Relaxed structures: TiGe2 on InGaAs2(001)

The contact is strained to fit the semiconductor's face, in one or more orientations, and the learned potential PET-MAD chose the terminations. DFT then relaxed each cell, with the semiconductor's middle held.

A periodic cell with two interfaces (As53Ga24Ge55In24Ti35), relaxed in r2SCAN:
191
Lattice="8.3083 0 0 0 12.4624 0 2.4308 5.2758 39.3766" pbc="T T T"
As 2.077 0 0
As 6.231 0 0
As 2.077 4.154 0
As 6.231 4.154 0
As 2.077 8.308 0
As 6.231 8.308 0
In 2.077 2.077 1.597
In 6.231 2.077 1.597
In 2.077 6.231 1.597
In 6.231 6.231 1.597
In 2.077 10.385 1.597
In 6.231 10.385 1.597
As 4.154 2.077 3.195
As 8.308 2.077 3.195
As 4.154 6.231 3.195
As 8.308 6.231 3.195
As 4.154 10.385 3.195
As 8.308 10.385 3.195
Ga 4.154 4.154 4.557
Ga 8.308 4.154 4.557
Ga 4.154 8.308 4.557
Ga 8.308 8.308 4.557
Ga 4.154 12.462 4.557
Ga 8.308 12.462 4.557
As 2.079 4.228 5.943
As 6.236 4.163 5.885
As 2.068 8.293 5.931
As 6.226 12.382 5.928
As 2.071 12.463 5.923
As 6.246 8.314 5.96
In 6.22 2.052 7.398
In 2.023 2.113 7.463
In 6.333 6.199 7.517
In 2.02 10.371 7.518
In 2.084 6.286 7.636
In 6.273 10.356 7.644
As 8.238 2.017 9.008
As 4.152 2.19 8.975
As 4.29 6.448 9.14
As 8.309 6.306 9.242
As 4.07 10.302 9.201
As 8.371 10.367 9.356
Ga 8.196 4.085 10.299
Ga 4.261 4.357 10.301
Ga 4.142 12.545 10.269
Ga 8.189 12.585 10.613
Ga 5.039 8.234 10.907
Ga 7.96 8.312 10.924
Ti 2.275 9.977 11.382
As 2.041 3.773 11.591
As 2.123 12.83 11.816
As 6.239 4.043 11.903
As 2.234 7.496 11.9
Ge 6 12.665 11.946
Ti 4.095 2.343 12.059
As 4.758 10.454 12.492
Ge 8.53 10.097 13.095
Ge 4.488 6.948 13.165
Ti 2.472 5.411 13.431
Ti 6.536 8.455 13.354
Ti 6.709 2.051 13.573
Ge 8.518 3.952 13.629
Ti 2.54 11.177 13.708
Ti 1.823 14.335 14.225
Ge 8.246 6.42 14.294
Ti 5.934 5.076 14.381
Ti 1.808 8.264 14.458
Ti 5.992 11.293 14.499
Ge 8.396 12.4 14.548
Ge 4.257 2.906 14.578
Ge 4.231 9.156 14.776
Ge 3.443 12.504 15.636
Ge 3.353 6.21 15.72
Ge 7.539 9.299 15.667
Ge 7.409 3.083 15.843
Ge 1.816 4.035 15.928
Ge 5.927 7.197 15.988
Ge 5.86 13.44 15.981
Ge 1.673 10.306 16.093
Ge 4.982 4.106 16.884
Ge 9.167 7.162 16.863
Ge 9.217 13.398 16.877
Ge 5.024 10.304 16.977
Ti 7.448 5.209 17.247
Ti 7.458 11.431 17.217
Ti 3.312 14.543 17.216
Ti 3.311 8.275 17.302
Ti 2.531 5.112 18.241
Ti 6.683 8.229 18.277
Ti 2.562 11.369 18.278
Ti 6.711 14.46 18.283
Ge 9.13 3.095 18.535
Ge 4.958 6.217 18.552
Ge 9.124 9.294 18.561
Ge 4.957 12.474 18.579
Ge 4.135 3.081 19.517
Ge 8.305 6.194 19.527
Ge 4.156 9.322 19.549
Ge 8.31 12.437 19.489
Ge 6.628 4.107 19.839
Ge 2.476 7.228 19.824
Ge 6.662 10.356 19.821
Ge 2.495 13.461 19.829
Ge 1.657 4.102 20.804
Ge 5.826 7.182 20.799
Ge 1.665 10.32 20.819
Ge 5.806 13.435 20.86
Ti 4.069 5.187 21.079
Ti 8.232 8.295 21.092
Ti 4.066 11.418 21.127
Ti 8.223 14.53 21.078
Ti 7.484 5.102 22.125
Ti 3.31 8.287 22.084
Ti 7.454 11.364 22.135
Ti 3.315 14.473 22.109
Ge 5.733 9.361 22.403
Ge 1.56 12.511 22.395
Ge 5.711 3.165 22.484
Ge 1.669 6.257 22.473
Ge 4.807 6.248 23.344
Ge 9.069 9.283 23.348
Ge 4.838 12.442 23.42
Ge 8.993 15.566 23.36
Ge 7.361 7.251 23.607
Ge 3.207 4.121 23.657
Ge 7.368 13.445 23.703
Ge 3.241 10.298 23.765
Ge 6.668 10.312 24.65
Ge 2.409 13.427 24.739
Ti 8.87 5.273 24.814
Ge 2.428 7.453 24.832
Ge 6.494 4.078 24.946
Ti 4.96 8.292 24.926
Ti 9.026 11.462 24.856
Ti 4.818 14.51 25
Ti 3.862 5.362 25.912
Ti 8.39 8.078 25.858
Ti 8.241 14.59 25.858
Ti 3.966 11.319 26.043
Ge 2.319 15.697 26.147
Ge 6.438 6.354 26.199
Ge 6.197 12.8 26.438
As 1.778 9.88 26.577
As 9.817 5.835 27.11
Ti 7.25 10.278 27.121
As 8.502 12.553 27.271
As 4.919 9.25 27.476
As 3.929 13.596 27.52
As 5.214 5.22 28.021
In 8.634 15.776 28.557
In 8.368 7.87 28.789
In 4.537 11.415 29.119
In 4.41 7.371 29.317
In 4.631 15.464 29.385
In 8.752 10.887 29.462
As 2.161 7.422 30.612
As 2.288 15.693 30.554
As 6.844 15.61 30.722
As 6.603 7.367 30.766
As 2.528 11.484 30.826
As 6.572 11.51 30.806
Ga 2.356 5.301 31.984
Ga 2.423 13.679 32.043
Ga 6.573 5.251 32.073
Ga 2.439 9.366 32.13
Ga 6.558 9.4 32.138
Ga 6.637 13.614 32.134
As 4.454 5.276 33.403
As 4.51 13.603 33.437
As 8.646 5.272 33.452
As 4.497 9.416 33.493
As 8.657 9.438 33.478
As 8.705 13.573 33.477
In 4.508 7.353 35.054
In 8.662 7.353 35.054
In 4.508 11.507 35.054
In 8.662 11.507 35.054
In 4.508 15.661 35.054
In 8.662 15.661 35.054
As 2.431 7.353 36.651
As 6.585 7.353 36.651
As 2.431 11.507 36.651
As 6.585 11.507 36.651
As 2.431 15.661 36.651
As 6.585 15.661 36.651
Ga 2.431 5.276 38.014
Ga 6.585 5.276 38.014
Ga 2.431 9.43 38.014
Ga 6.585 9.43 38.014
Ga 2.431 13.584 38.014
Ga 6.585 13.584 38.014

A periodic cell with two interfaces (As54Ga24Ge68In24Ti38), relaxed in r2SCAN:
208
Lattice="-8.3083 0 0 -4.1541 -12.4624 0 -3.9896 -4.0404 41.4618" pbc="T T T"
As -10.385 -8.308 0
As -6.231 -8.308 0
As -6.231 -4.154 0
As -2.077 -4.154 0
As -6.231 0 0
As -2.077 0 0
In -10.385 -10.385 1.597
In -6.231 -10.385 1.597
In -10.385 -6.231 1.597
In -6.231 -6.231 1.597
In -6.231 -2.077 1.597
In -2.077 -2.077 1.597
As -8.308 -10.385 3.195
As -4.154 -10.385 3.195
As -8.308 -6.231 3.195
As -4.154 -6.231 3.195
As -8.308 -2.077 3.195
As -4.154 -2.077 3.195
Ga -12.462 -12.462 4.557
Ga -8.308 -12.462 4.557
Ga -8.308 -8.308 4.557
Ga -4.154 -8.308 4.557
Ga -8.308 -4.154 4.557
Ga -4.154 -4.154 4.557
As -10.393 -12.492 5.91
As -6.226 -12.494 5.915
As -10.391 -8.267 5.914
As -6.226 -8.266 5.916
As -2.075 -4.178 5.931
As -6.23 -4.128 5.93
In -10.479 -10.38 7.432
In -6.073 -10.379 7.438
In -6.265 -6.191 7.542
In -2.104 -2.111 7.534
In -10.385 -6.231 7.586
In -6.239 -2.068 7.572
As -8.273 -10.384 8.836
As -4.195 -6.224 9.128
As -8.346 -2.059 9.122
As -4.115 -10.366 9.16
As -8.307 -6.236 9.208
As -4.156 -2.063 9.181
Ga -8.268 -12.229 10.342
Ga -8.276 -8.548 10.356
Ga -12.41 -12.466 10.511
Ga -4.117 -8.268 10.53
Ga -4.384 -4.225 10.535
Ga -8.534 -4.051 10.544
As -10.262 -12.584 11.764
As -10.259 -8.201 11.778
As -6.231 -8.512 11.922
As -6.482 -4.344 11.943
As -2.33 -3.93 11.927
As -6.167 -12.27 11.952
Ti -3.918 -1.736 12.114
Ti -8.071 -6.534 12.162
Ti -6.122 -10.365 13.976
Ti -10.217 -12.858 14.222
Ge -7.509 -12.888 14.238
Ge -12.922 -12.786 14.209
Ge -11.704 -10.358 14.171
Ge -8.833 -10.329 14.183
Ti -10.221 -7.821 14.218
Ge -4.616 -7.833 14.204
Ge -8.957 -5.311 14.195
Ge -3.457 -5.348 14.172
Ge -7.613 -2.893 14.174
Ge -4.788 -2.889 14.196
Ti -1.974 -2.829 14.238
Ge -7.455 -7.829 14.253
Ti -6.121 -5.381 14.273
Ti -6.108 -12.837 16.428
Ge -7.491 -10.352 16.39
Ti -10.267 -10.347 16.431
Ge -4.731 -10.336 16.368
Ge -7.543 -5.36 16.433
Ti -10.293 -5.335 16.448
Ti -6.144 -2.885 16.445
Ge -3.394 -2.852 16.43
Ge -8.865 -12.858 16.47
Ge -11.656 -12.82 16.463
Ge -8.884 -7.867 16.456
Ge -11.677 -7.84 16.454
Ti -6.098 -7.838 16.462
Ge -4.706 -5.363 16.485
Ge -8.89 -2.861 16.471
Ti -12.359 -11.573 18.644
Ge -6.797 -11.564 18.648
Ti -8.187 -9.105 18.638
Ge -13.746 -14.091 18.66
Ge -10.954 -14.081 18.673
Ti -8.192 -14.087 18.676
Ge -9.582 -11.599 18.659
Ge -10.967 -9.082 18.654
Ge -5.439 -9.113 18.657
Ge -9.593 -6.617 18.669
Ge -6.806 -6.579 18.664
Ti -4.041 -6.607 18.681
Ti -8.197 -4.119 18.657
Ge -5.443 -4.132 18.686
Ge -2.655 -4.088 18.676
Ti -12.348 -14.088 20.902
Ge -9.589 -14.096 20.891
Ge -6.8 -14.077 20.896
Ge -10.963 -11.579 20.86
Ti -8.194 -11.586 20.889
Ge -5.442 -11.605 20.878
Ti -12.355 -9.093 20.891
Ge -9.588 -9.094 20.863
Ge -6.803 -9.069 20.881
Ge -10.958 -6.573 20.898
Ti -8.19 -6.598 20.9
Ge -5.437 -6.617 20.888
Ge -9.587 -4.127 20.89
Ge -6.815 -4.085 20.913
Ti -4.04 -4.104 20.907
Ge -7.527 -12.867 23.112
Ge -13.059 -12.848 23.108
Ti -10.289 -12.836 23.055
Ge -11.687 -10.354 23.07
Ge -8.893 -10.32 23.083
Ti -6.12 -10.349 23.074
Ti -10.26 -7.837 23.063
Ge -7.513 -7.845 23.114
Ge -4.704 -7.83 23.122
Ge -3.384 -5.381 23.124
Ge -8.852 -5.345 23.102
Ti -6.073 -5.345 23.09
Ti -10.275 -2.868 23.089
Ge -4.727 -2.831 23.13
Ge -7.536 -2.871 23.152
Ge -11.642 -12.836 25.276
Ge -8.929 -12.58 25.306
Ge -13.031 -10.404 25.309
Ti -10.308 -10.337 25.306
Ge -7.509 -10.322 25.32
Ge -11.62 -7.971 25.331
Ti -6.11 -7.953 25.327
Ti -10.264 -5.323 25.277
Ge -7.376 -5.296 25.323
Ti -6.121 -2.825 25.339
Ti -6.158 -12.876 25.365
Ge -8.937 -7.857 25.364
Ge -3.362 -3.043 25.416
Ge -4.69 -5.327 25.545
Ge -9.091 -2.886 25.506
Ge -8.573 -14.137 27.223
Ge -11.778 -14.216 27.388
Ge -6.62 -6.553 27.386
Ge -9.585 -6.452 27.397
Ti -12.405 -11.729 27.544
Ge -6.879 -11.56 27.588
Ge -9.651 -11.084 27.638
Ge -5.259 -9.318 27.629
Ti -8.057 -8.93 27.574
Ti -12.243 -7.003 27.584
Ti -8.117 -4.24 27.582
Ti -14.431 -14.59 27.949
Ge -3.572 -4.461 28.24
As -10.268 -8.151 29.286
As -6.081 -4.112 29.361
As -10.697 -12.207 29.5
Ti -8.06 -6.339 29.454
As -14.081 -12.42 29.627
As -9.706 -4.08 29.647
As -6.42 -8.338 29.707
In -10.24 -14.468 30.963
In -10.345 -10.141 31.124
In -10.339 -6.262 31.211
In -5.884 -6.028 31.241
In -14.293 -14.493 31.301
In -6.142 -10.39 31.314
As -8.194 -14.415 32.705
As -8.119 -6.15 32.73
As -12.178 -14.397 32.807
As -8.277 -10.315 32.796
As -12.332 -10.282 32.851
As -12.263 -6.131 32.914
Ga -8.151 -8.222 34.124
Ga -8.118 -4.043 34.116
Ga -12.295 -12.354 34.203
Ga -8.179 -12.373 34.154
Ga -12.323 -8.261 34.241
Ga -3.977 -3.959 34.176
As -14.4 -12.356 35.531
As -10.213 -8.193 35.539
As -6.105 -8.194 35.548
As -10.193 -4.034 35.516
As -6.06 -4.047 35.529
As -10.224 -12.358 35.558
In -14.375 -14.426 37.139
In -10.221 -14.426 37.139
In -10.221 -10.272 37.139
In -6.067 -10.272 37.139
In -10.221 -6.117 37.139
In -6.067 -6.117 37.139
As -12.298 -14.426 38.736
As -8.144 -14.426 38.736
As -12.298 -10.272 38.736
As -8.144 -10.272 38.736
As -12.298 -6.117 38.736
As -8.144 -6.117 38.736
Ga -12.298 -12.349 40.099
Ga -8.144 -12.349 40.099
Ga -12.298 -8.194 40.099
Ga -8.144 -8.194 40.099
Ga -8.144 -4.04 40.099
Ga -3.99 -4.04 40.099

A periodic cell with two interfaces (As54Ga24Ge58In24Ti33), relaxed in r2SCAN:
193
Lattice="-8.3083 0 0 -4.1541 -12.4624 0 0.3324 5.0882 39.1031" pbc="T T T"
As -10.385 -8.308 0
As -6.231 -8.308 0
As -6.231 -4.154 0
As -2.077 -4.154 0
As -6.231 0 0
As -2.077 0 0
In -10.385 -10.385 1.597
In -6.231 -10.385 1.597
In -10.385 -6.231 1.597
In -6.231 -6.231 1.597
In -6.231 -2.077 1.597
In -2.077 -2.077 1.597
As -8.308 -10.385 3.195
As -4.154 -10.385 3.195
As -8.308 -6.231 3.195
As -4.154 -6.231 3.195
As -8.308 -2.077 3.195
As -4.154 -2.077 3.195
Ga -8.308 -8.308 4.557
Ga -4.154 -8.308 4.557
Ga -8.308 -4.154 4.557
Ga -4.154 -4.154 4.557
Ga -8.308 0 4.557
Ga -4.154 0 4.557
As -6.234 -8.355 5.908
As -10.375 -8.302 5.919
As -6.216 -4.156 5.917
As -2.098 -4.135 5.926
As -6.212 0.019 5.935
As -2.095 0.017 5.919
In -6.202 -6.273 7.469
In -10.427 -6.22 7.516
In -6.188 -2.079 7.521
In -2.245 -2.05 7.526
In -10.282 -10.356 7.552
In -6.22 -10.399 7.577
As -8.369 -1.91 8.934
As -8.288 -6.033 9.022
As -4.081 -10.352 9.109
As -4.18 -6.454 9.121
As -8.257 -10.49 9.198
As -4.22 -2.247 9.269
Ga -8.224 -8.259 10.093
Ga -8.411 -3.829 10.338
Ga -4.214 -4.421 10.421
Ga -8.291 0.038 10.395
Ga -4.07 -8.419 10.648
As -2.033 -4.601 11.682
Ga -4.006 -1.372 11.656
As -2.063 0.248 11.662
As -10.02 -8.506 11.818
As -6.4 -8.228 11.806
As -6.383 -3.858 11.773
Ti -8.24 -10.748 11.994
Ti -8.18 -6.063 11.973
As -6.265 0.155 11.969
Ti -5.971 -2.192 13.895
Ge -7.313 -4.789 14.027
Ge -3.213 -2.361 14.004
Ti -10.157 -9.724 14.121
Ge -7.271 -9.662 14.079
Ge -4.559 -9.742 14.131
Ge -8.928 -7.209 14.088
Ge -4.523 -4.871 14.118
Ge -8.811 -2.167 14.079
Ge -7.568 0.219 14.093
Ti -5.996 -7.192 14.174
Ge -3.327 -7.116 14.162
Ti -10.097 -4.715 14.181
Ge -4.528 0.349 14.206
Ti -1.883 0.306 14.187
Ge -5.256 -3.505 16.224
Ge -6.651 -1.022 16.22
Ti -8.077 -8.454 16.318
Ge -10.865 -8.433 16.329
Ti -8.062 -3.492 16.298
Ti -3.891 -1.002 16.305
Ge -1.128 -1.036 16.326
Ge -5.309 1.533 16.335
Ge -5.271 -8.502 16.352
Ge -9.437 -5.969 16.368
Ge -6.653 -5.991 16.363
Ge -2.517 -3.479 16.38
Ti -8.045 1.493 16.432
Ge -2.504 1.548 16.379
Ti -3.898 -5.962 16.517
Ge -8.731 -4.735 18.549
Ti -5.952 -4.726 18.535
Ge -4.601 -2.25 18.51
Ge -7.36 -2.244 18.5
Ti -6.007 0.252 18.493
Ge -11.527 -9.691 18.599
Ge -8.757 -9.698 18.56
Ti -5.99 -9.722 18.607
Ge -4.614 -7.26 18.614
Ti -10.155 -7.219 18.56
Ge -7.383 -7.219 18.561
Ge -3.199 -4.714 18.636
Ti -1.822 -2.222 18.569
Ge -8.773 0.248 18.574
Ge -3.209 0.243 18.555
Ge -9.467 -3.506 20.738
Ge -6.674 -3.492 20.724
Ti -8.057 -1.008 20.75
Ge -5.291 -0.99 20.715
Ge -6.688 -8.464 20.794
Ge -9.486 -8.442 20.8
Ti -3.905 -8.447 20.833
Ge -10.854 -6.005 20.805
Ti -8.067 -5.966 20.815
Ge -5.294 -5.975 20.795
Ti -3.923 -3.475 20.804
Ge -2.545 -1.02 20.788
Ge -6.665 1.478 20.754
Ti -3.926 1.489 20.764
Ge -1.168 1.499 20.828
Ti -6.074 -7.205 22.946
Ge -8.803 -2.278 22.935
Ti -6.031 -2.214 22.885
Ti -10.098 -4.702 22.971
Ge -7.238 -4.709 23.045
Ge -7.394 0.229 22.985
Ge -4.627 0.2 22.951
Ti -1.89 0.265 23.047
Ti -6.02 2.708 22.993
Ge -3.378 2.796 22.952
Ge -0.362 2.802 22.993
Ge -8.896 -7.165 23.052
Ge -4.534 -4.881 23.057
Ge -3.161 -2.311 23.072
Ge -3.249 -7.171 23.321
Ge -8.831 -0.811 24.964
Ge -1.972 2.576 24.968
Ge -8.483 -5.604 25.138
Ti -7.781 -3.133 25.186
Ti -6.004 -0.2 25.166
Ti -7.929 -8.112 25.292
Ge -3.138 -4.281 25.299
Ge -4.891 -2.487 25.256
Ti -7.988 1.6 25.287
Ti -5.837 -5.159 25.425
Ge -3.291 0.107 25.376
Ge -5.117 2.199 25.442
Ge -11.784 -8.229 25.697
As -5.79 -7.408 26.847
As -9.8 -3.236 27.035
As -9.831 -7.44 27.092
As -1.648 0.877 27.248
As -6.261 -3.119 27.262
Ti -7.93 -0.985 27.259
As -6.433 1.027 27.469
In -5.867 -5.423 28.707
In -9.983 -5.301 28.674
In -1.741 3.079 28.736
In -1.93 -1.287 28.864
In -5.878 3.17 28.933
In -5.807 -1.126 29.085
As -3.774 -5.309 30.325
As -7.942 -5.333 30.364
As -8.018 3.07 30.434
As -3.761 3.054 30.444
As -8.066 -1.158 30.455
As -3.789 -1.148 30.614
Ga -7.958 -7.343 31.816
Ga -3.821 -7.335 31.795
Ga -7.969 -3.277 31.767
Ga -3.825 -3.337 31.836
Ga -7.998 0.97 31.77
Ga -3.801 1.032 31.864
As -10.049 -7.367 33.168
As -5.886 -7.36 33.18
As -10.039 -3.237 33.167
As -5.911 -3.232 33.17
As -5.917 0.94 33.159
As -1.727 0.94 33.192
In -10.053 -5.297 34.78
In -5.899 -5.297 34.78
In -5.899 -1.143 34.78
In -1.745 -1.143 34.78
In -5.899 3.011 34.78
In -1.745 3.011 34.78
As -7.976 -5.297 36.378
As -3.822 -5.297 36.378
As -7.976 -1.143 36.378
As -3.822 -1.143 36.378
As -7.976 3.011 36.378
As -3.822 3.011 36.378
Ga -7.976 -7.374 37.74
Ga -3.822 -7.374 37.74
Ga -7.976 -3.22 37.74
Ga -3.822 -3.22 37.74
Ga -7.976 0.934 37.74
Ga -3.822 0.934 37.74

A periodic cell with two interfaces (As51Ga24Ge58In24Ti37), relaxed in r2SCAN:
194
Lattice="-8.3083 0 0 -4.1541 -12.4624 0 -0.4621 4.2971 38.1624" pbc="T T T"
As -10.385 -8.308 0
As -6.231 -8.308 0
As -6.231 -4.154 0
As -2.077 -4.154 0
As -6.231 0 0
As -2.077 0 0
In -10.385 -10.385 1.597
In -6.231 -10.385 1.597
In -10.385 -6.231 1.597
In -6.231 -6.231 1.597
In -6.231 -2.077 1.597
In -2.077 -2.077 1.597
As -8.308 -10.385 3.195
As -4.154 -10.385 3.195
As -8.308 -6.231 3.195
As -4.154 -6.231 3.195
As -8.308 -2.077 3.195
As -4.154 -2.077 3.195
Ga -8.308 -8.308 4.557
Ga -4.154 -8.308 4.557
Ga -8.308 -4.154 4.557
Ga -4.154 -4.154 4.557
Ga -8.308 0 4.557
Ga -4.154 0 4.557
As -6.223 -8.382 5.916
As -10.383 -8.311 5.898
As -6.237 -4.189 5.899
As -2.078 -4.101 5.887
As -6.234 0.015 5.927
As -2.076 -0.011 5.988
In -10.347 -6.184 7.427
In -10.337 -10.357 7.537
In -6.245 -6.304 7.473
In -6.271 -2.101 7.481
In -6.238 -10.398 7.637
In -2.127 -2.108 7.613
As -8.329 -6.366 9.029
As -4.118 -6.13 8.976
As -8.3 -2.177 9.139
As -4.066 -10.296 9.239
As -4.269 -2.113 9.174
As -8.331 -10.408 9.27
Ga -4.794 -4.203 10.43
Ga -3.915 -8.032 10.515
Ga -7.852 -4.362 10.496
Ga -8.03 -0.119 10.589
Ga -8.606 -8.283 10.678
Ga -4.416 -0.061 10.654
Ti -10.83 -10.224 11.479
As -6.214 -7.587 11.654
As -10.277 -4.976 11.721
As -2.016 -0.107 11.713
As -7.426 -2.46 12.422
Ti -6.203 -10.029 12.511
Ti -10.375 -7.459 12.583
Ti -6.17 -5.053 12.561
Ti -1.803 -2.555 12.565
Ti -6.27 -0.254 12.674
Ge -8.287 -6.218 13.031
Ge -4.076 -3.725 13.062
Ge -4.303 1.334 13.112
Ge -4.035 -8.873 13.29
Ge -8.193 1.077 13.64
Ge -4.097 -6.252 13.785
Ge -4.103 -1.251 13.837
Ge -8.308 -8.728 13.893
Ge -8.197 -3.911 14.178
Ti -6.144 -7.578 14.513
Ti -10.351 -5.018 14.568
Ti -2.01 -0.02 14.558
Ti -10.326 -9.997 14.708
Ti -6.108 -2.565 14.709
Ge -6.159 -10.035 15.307
Ge -1.978 -2.499 15.263
Ge -10.319 -7.484 15.363
Ge -6.093 -5.095 15.352
Ge -6.233 -0.052 15.36
Ge -4.092 -8.774 16.093
Ge -8.211 -6.288 16.132
Ge -4.036 -3.792 16.115
Ge -8.259 -1.295 16.122
Ge -4.093 1.2 16.066
Ti -4.072 -1.298 16.733
Ti -8.242 -8.78 16.812
Ti -4.078 -6.285 16.79
Ti -8.251 1.202 16.782
Ti -8.219 -3.78 16.855
Ge -10.324 -10.021 17.562
Ge -6.147 -7.542 17.565
Ge -10.305 -5.04 17.561
Ge -6.13 -2.546 17.567
Ge -2.015 -0.049 17.573
Ge -6.14 -5.038 18.247
Ge -6.157 -0.049 18.248
Ge -6.154 -10.026 18.258
Ge -10.318 -7.539 18.257
Ge -2.006 -2.549 18.254
Ti -8.229 -6.285 19.016
Ti -4.073 -3.797 19.033
Ti -8.233 -1.298 18.999
Ti -4.086 1.2 19.011
Ti -4.078 -8.78 19.058
Ge -8.237 -8.776 19.691
Ge -4.074 -6.286 19.699
Ge -8.222 -3.793 19.676
Ge -4.087 -1.295 19.67
Ge -8.231 1.186 19.702
Ge -10.305 -10.034 20.471
Ge -6.158 -7.522 20.494
Ge -10.299 -5.044 20.485
Ge -6.148 -2.541 20.484
Ge -2.018 -0.047 20.473
Ti -6.162 -10.02 21.133
Ti -10.305 -7.543 21.149
Ti -6.142 -5.026 21.132
Ti -2.004 -2.547 21.099
Ti -6.16 -0.049 21.203
Ge -8.255 -1.311 21.925
Ge -4.08 -8.792 21.952
Ge -8.223 -6.287 21.97
Ge -4.051 -3.801 22.011
Ge -4.072 1.2 21.973
Ge -8.225 -8.769 22.625
Ge -4.047 -6.302 22.624
Ge -8.222 -3.804 22.65
Ge -4.058 -1.293 22.563
Ge -8.28 1.176 22.617
Ti -6.152 -2.512 23.319
Ti -6.174 2.432 23.332
Ti -6.13 -7.553 23.518
Ti -10.296 -5.041 23.459
Ti -2.014 -0.053 23.569
Ge -5.94 -5.015 24.025
Ge -2.137 -2.59 24.012
Ge -6.177 -0.039 24.106
Ge -2.044 2.421 24.12
Ge -10.309 -7.563 24.172
Ge -8.191 -6.192 24.683
Ge -8.229 -1.382 24.758
Ge -12.336 -8.911 24.933
Ge -4.315 1.304 25.119
Ti -4.043 -1.291 25.285
Ti -8.224 -8.648 25.425
Ti -8.112 -3.788 25.416
Ti -3.976 -6.336 25.477
Ti -8.29 1.065 25.488
As -5.562 -3.275 25.808
As -10.514 -4.376 26.199
As -6.111 -7.518 26.321
As -2.048 -0.066 26.346
As -10.185 -8.071 26.963
In -6.885 -1.371 27.481
In -7.23 -5.377 27.624
In -2.67 2.297 27.611
Ti -12.496 -8.444 27.691
In -6.538 1.674 27.75
In -2.547 -2.211 27.948
In -10.839 -5.91 28.403
As -4.779 -1.944 29.348
As -4.939 -6.08 29.416
As -8.692 -1.976 29.433
As -4.573 2.104 29.485
As -8.829 2.288 29.456
As -8.659 -6.08 29.748
Ga -4.626 -3.962 30.81
Ga -4.565 0.043 30.84
Ga -8.789 0.088 30.831
Ga -8.83 -8.276 30.882
Ga -4.701 -8.107 30.892
Ga -8.719 -3.96 30.978
As -10.907 -8.168 32.229
As -10.863 -3.994 32.224
As -6.686 0.141 32.194
As -2.522 0.136 32.234
As -6.755 -8.183 32.256
As -6.636 -3.999 32.276
In -10.848 -6.088 33.84
In -6.693 -6.088 33.84
In -6.693 -1.934 33.84
In -2.539 -1.934 33.84
In -6.693 2.22 33.84
In -2.539 2.22 33.84
As -8.77 -6.088 35.437
As -4.616 -6.088 35.437
As -8.77 -1.934 35.437
As -4.616 -1.934 35.437
As -8.77 2.22 35.437
As -4.616 2.22 35.437
Ga -8.77 -8.165 36.8
Ga -4.616 -8.165 36.8
Ga -8.77 -4.011 36.8
Ga -4.616 -4.011 36.8
Ga -8.77 0.143 36.8
Ga -4.616 0.143 36.8
